Relaxed surfaces of Y3HfIr4 (P4/mmm)

Miller indices refer to the conventional cell with roughly a = 3.3 Å, c = 14.1 Å. A slab's termination, or an adsorbate's site, needn't be the most stable one. Unless it was free, the lattice is the bulk crystal's, which may come from another functional.

A (213) slab (8 Hf, 32 Ir and 24 Y atoms), relaxed in r2SCAN with the first 24 atoms held:
64
Lattice="7.3723 0 0 -1.4745 14.883 0 0 0 26.4016" pbc="T T F"
Hf 2.949 8.537 11.17
Ir 5.161 10.225 11.416
Y 0 12.326 11.534
Ir 2.212 14.234 11.712
Y 5.898 1.315 11.873
Ir 0.737 3.278 12.034
Y 2.949 5.186 12.213
Ir 5.161 7.288 12.331
Hf 0 8.975 12.577
Ir 2.212 10.663 12.824
Y 4.423 12.764 12.942
Ir -0.737 14.673 13.12
Y 2.949 1.753 13.281
Ir 5.161 3.716 13.442
Y 0 5.625 13.62
Ir 2.212 7.726 13.738
Hf 4.423 9.413 13.985
Ir -0.737 11.101 14.232
Y 1.474 13.202 14.35
Ir 5.161 0.228 14.528
Y 0 2.191 14.689
Ir 2.212 4.154 14.85
Y 4.423 6.063 15.028
Ir -0.737 8.164 15.146
Y 0.321 0.104 7.597
Y 4.604 3.651 7.915
Ir 2.429 1.942 8.075
Ir 6.733 6.016 8.454
Hf 1.503 7.56 8.559
Y 6.051 11.226 8.647
Y 4.392 0.254 8.945
Ir 3.745 9.304 8.854
Ir 0.51 13.399 9.016
Ir 6.569 2.171 9.228
Y 1.397 4.197 9.19
Ir 3.554 6.247 9.592
Hf 5.818 8.009 9.754
Y 2.855 11.766 9.888
Ir 0.633 9.667 10.079
Ir 5.122 13.695 10.156
Y 1.478 0.861 10.516
Ir 3.716 2.817 10.573
Y 5.894 4.693 10.789
Ir 0.758 6.788 10.994
Hf 1.463 9.856 15.36
Ir 3.654 11.586 15.553
Y 5.904 13.657 15.739
Ir 2.194 0.706 15.936
Y 4.529 2.709 16.261
Ir 6.703 4.847 16.278
Ir 3.807 8.72 16.487
Y 1.578 6.647 16.62
Hf 5.964 10.366 16.817
Ir 0.848 12.115 16.954
Ir 6.842 1.073 17.234
Y 2.995 14.159 17.325
Ir 3.663 4.986 17.389
Y 1.294 3.256 17.634
Ir 0.672 9.088 17.698
Y 5.777 7.143 17.889
Hf 2.9 10.807 18.002
Ir 5.006 12.356 18.098
Ir 3.243 1.442 18.397
Y -0.17 14.488 18.65

A (213) slab (8 Hf, 32 Ir and 24 Y atoms), relaxed in r2SCAN with the first 25 atoms held:
64
Lattice="7.3723 0 0 -1.4745 14.883 0 0 0 26.3845" pbc="T T F"
Ir 2.212 7.726 11.084
Hf 4.423 9.413 11.331
Ir -0.737 11.101 11.577
Y 1.474 13.202 11.695
Ir 5.161 0.228 11.873
Y 0 2.191 12.034
Ir 2.212 4.154 12.195
Y 4.423 6.063 12.373
Ir -0.737 8.164 12.492
Hf 1.474 9.852 12.738
Ir 3.686 11.539 12.985
Y 5.898 13.64 13.103
Ir 2.212 0.666 13.281
Y 4.423 2.629 13.442
Ir 6.635 4.593 13.603
Y 1.474 6.501 13.781
Ir 3.686 8.602 13.899
Hf 5.898 10.29 14.146
Ir 0.737 11.978 14.393
Y 2.949 14.079 14.511
Ir 6.635 1.104 14.689
Y 1.474 3.068 14.85
Ir 3.686 5.031 15.011
Y 5.898 6.939 15.189
Ir 0.737 9.041 15.307
Y 1.668 0.864 7.743
Ir 5.596 13.892 7.968
Y 6.048 4.599 8.083
Ir 3.841 2.905 8.254
Ir 0.811 6.929 8.591
Hf 2.968 8.479 8.682
Y 0.166 12.132 8.725
Ir 5.192 10.177 9.015
Y 5.854 1.202 9.069
Ir 2.016 14.275 9.183
Ir 0.658 3.126 9.392
Y 2.864 5.133 9.364
Ir 5.034 7.147 9.725
Hf -0.085 8.917 9.906
Y 4.341 12.654 10.084
Ir 2.119 10.564 10.229
Ir -0.719 14.645 10.452
Y 2.95 1.755 10.65
Ir 5.184 3.725 10.754
Y -0.005 5.595 10.946
Hf 2.938 10.737 15.519
Ir 5.117 12.474 15.718
Y 0.005 14.538 15.857
Ir 3.732 1.604 16.234
Ir 0.819 5.689 16.433
Y 6.013 3.578 16.458
Ir 5.285 9.61 16.654
Y 3.048 7.539 16.781
Hf 0.061 11.27 16.98
Ir 2.307 13.041 17.113
Y 5.948 0.201 17.439
Ir 1.004 1.917 17.406
Ir 5.122 5.857 17.543
Y 2.802 4.141 17.721
Ir 2.144 9.993 17.858
Y -0.109 8.043 18.041
Hf 4.36 11.709 18.165
Ir -0.935 13.294 18.238
Y 2.676 0.32 18.773

A (118) slab (8 Hf, 32 Ir and 24 Y atoms), relaxed in r2SCAN:
64
Lattice="4.6626 0 0 0 23.4473 0 0 0 25.5694" pbc="T T F"
Y 0 6.723 7.804
Y 0 12.72 7.775
Y 0 18.617 7.908
Ir 0 9.713 8.019
Ir 0 15.752 8.149
Hf 0 0.718 8.202
Ir 0 3.406 8.201
Ir 0 21.482 8.354
Y 2.331 10.552 9.055
Y 2.331 4.574 9.18
Ir 2.331 7.48 9.187
Ir 2.331 13.469 9.199
Y 2.331 16.487 9.209
Ir 2.331 1.457 9.307
Hf 2.331 22.222 9.356
Ir 2.331 19.404 9.538
Ir 0 11.686 10.525
Ir 0 5.744 10.592
Y 0 8.7 10.58
Y 0 14.616 10.648
Ir 0 23.228 10.739
Y 0 2.808 10.816
Ir 0 17.622 10.809
Hf 0 20.401 10.761
Ir 2.331 9.75 11.942
Y 2.331 12.669 11.939
Y 2.331 6.749 11.998
Ir 2.331 21.3 11.994
Ir 2.331 3.838 12.124
Hf 2.331 18.487 12.089
Y 2.331 0.874 12.195
Ir 2.331 15.726 12.202
Ir 0 7.823 13.445
Y 0 10.788 13.374
Ir 0 19.383 13.368
Hf 0 16.622 13.48
Ir 0 1.912 13.627
Y 0 4.912 13.571
Ir 0 13.809 13.575
Y 0 22.44 13.63
Y 2.331 8.854 14.754
Ir 2.331 11.881 14.831
Hf 2.331 14.708 14.809
Ir 2.331 17.487 14.76
Y 2.331 20.493 14.922
Y 2.331 2.962 14.989
Ir 2.331 5.917 14.978
Ir 2.331 23.423 15.045
Ir 0 15.705 16.031
Hf 0 12.887 16.214
Ir 0 10.205 16.262
Ir 0 4.182 16.383
Y 0 7.088 16.39
Y 0 18.622 16.36
Ir 0 21.64 16.37
Y 0 1.109 16.515
Ir 2.331 13.627 17.216
Ir 2.331 8.255 17.368
Hf 2.331 10.943 17.368
Ir 2.331 19.357 17.421
Ir 2.331 1.949 17.551
Y 2.331 16.492 17.661
Y 2.331 4.939 17.766
Y 2.331 22.389 17.795

A (221) slab (9 Hf, 36 Ir and 27 Y atoms), relaxed in r2SCAN with the first 28 atoms held:
72
Lattice="4.6626 0 0 2.3313 28.5163 0 0 0 25.6064" pbc="T T F"
Y 2.331 10.388 10.841
Ir 4.663 12.152 10.986
Y 2.331 13.972 11.135
Ir 4.663 15.793 11.285
Y 2.331 17.556 11.429
Ir 4.663 19.521 11.59
Hf 2.331 21.054 11.716
Ir 4.663 22.587 11.842
Y 2.331 24.551 12.003
Ir 4.663 26.314 12.148
Y 2.331 28.135 12.297
Ir 2.331 1.439 12.446
Y 4.663 3.203 12.591
Ir 2.331 5.167 12.752
Hf 4.663 6.7 12.878
Ir 2.331 8.233 13.004
Y 4.663 10.198 13.165
Ir 2.331 11.961 13.309
Y 4.663 13.782 13.459
Ir 2.331 15.602 13.608
Y 4.663 17.366 13.753
Ir 2.331 19.33 13.914
Hf 4.663 20.863 14.04
Ir 2.331 22.396 14.165
Y 4.663 24.36 14.327
Ir 2.331 26.124 14.471
Y 4.663 27.945 14.621
Ir 4.663 1.249 14.77
Y 4.663 0.182 7.618
Y 4.663 3.709 7.712
Ir 2.331 1.803 7.95
Ir 2.331 5.559 8.319
Hf 4.663 7.097 8.322
Y 4.663 10.564 8.339
Ir 2.331 8.602 8.598
Y 4.663 14.208 8.668
Ir 2.331 12.324 8.87
Y 4.663 17.816 8.944
Ir 2.331 15.993 9.154
Ir 2.331 19.721 9.479
Hf 4.663 21.274 9.475
Y 4.663 24.82 9.468
Ir 2.331 22.793 9.741
Ir 2.331 26.647 9.826
Y 4.663 28.349 9.961
Ir 4.663 1.674 10.06
Y 2.331 3.422 10.213
Ir 4.663 5.338 10.444
Hf 2.331 6.891 10.586
Ir 4.663 8.439 10.712
Y 2.331 2.989 14.957
Ir 4.663 4.917 15.046
Hf 2.331 6.455 15.172
Ir 4.663 7.995 15.308
Y 2.331 9.893 15.439
Ir 4.663 11.698 15.673
Ir 4.663 15.476 15.73
Y 2.331 13.565 15.99
Ir 4.663 19.166 16.027
Y 2.331 17.2 16.25
Hf 2.331 20.672 16.286
Ir 4.663 22.215 16.276
Ir 4.663 25.917 16.606
Y 2.331 24.096 16.812
Ir 2.331 1.033 16.911
Y 2.331 27.702 17.093
Ir 2.331 4.748 17.18
Hf 4.663 6.25 17.443
Ir 2.331 7.784 17.417
Y 4.663 2.805 17.451
Ir 2.331 11.333 17.569
Y 4.663 9.648 17.944

A (212) slab (8 Hf, 32 Ir and 24 Y atoms), relaxed in r2SCAN with the first 24 atoms held:
64
Lattice="7.3723 0 0 1.4745 14.5132 0 0 0 27.2296" pbc="T T F"
Ir 5.161 3.137 11.619
Ir 2.212 10.111 11.677
Y 7.372 5.019 11.981
Y 4.423 12.19 11.999
Ir 2.212 7.099 12.302
Ir 6.635 14.073 12.361
Y 7.372 1.498 12.712
Hf 4.423 8.755 12.712
Ir 2.212 3.436 13.062
Ir 6.635 10.41 13.121
Y 4.423 5.319 13.425
Y 1.474 12.49 13.442
Ir 6.635 7.398 13.746
Ir 3.686 14.372 13.805
Y 4.423 1.798 14.155
Hf 1.474 9.054 14.155
Ir 6.635 3.736 14.506
Ir 3.686 10.71 14.565
Y 1.474 5.618 14.868
Y 5.898 12.79 14.886
Ir 6.635 0.159 15.248
Ir 3.686 7.698 15.19
Y 1.474 2.097 15.599
Hf 5.898 9.354 15.599
Y 1.81 4.368 7.637
Y 1.723 0.622 8.331
Ir 3.919 6.185 8.346
Hf 5.986 7.761 8.579
Ir 3.518 2.618 8.872
Y 5.877 4.313 8.951
Y 3.107 11.365 9.034
Ir 8.185 9.439 9.062
Ir 0.66 6.318 9.503
Ir 4.95 13.51 9.62
Y 5.795 0.848 9.704
Hf 2.898 8.067 9.799
Ir 0.711 2.8 10.017
Ir 5.075 9.697 10.296
Y 7.283 11.833 10.294
Y 2.96 4.715 10.612
Ir 2.126 13.731 10.747
Ir 5.213 6.751 10.936
Y 2.906 1.192 11.306
Hf 7.389 8.463 11.309
Ir 8.083 11.055 15.932
Ir 3.67 4.058 15.96
Y 2.949 13.079 16.3
Y 5.973 6.007 16.505
Ir 0.827 8.114 16.574
Ir 3.653 0.458 16.702
Hf 3.014 9.705 17.061
Y 5.947 2.434 17.216
Ir 0.886 4.336 17.254
Ir 5.26 11.432 17.393
Ir 5.114 8.377 17.828
Y 2.796 6.397 17.921
Y 7.402 13.404 17.937
Ir 0.87 0.664 18.01
Hf 7.338 10.02 18.305
Ir 4.743 4.564 18.457
Ir 2.063 11.556 18.541
Y 2.7 2.721 18.662
Ir 4.724 0.93 19.243
Y 4.239 13.6 19.281
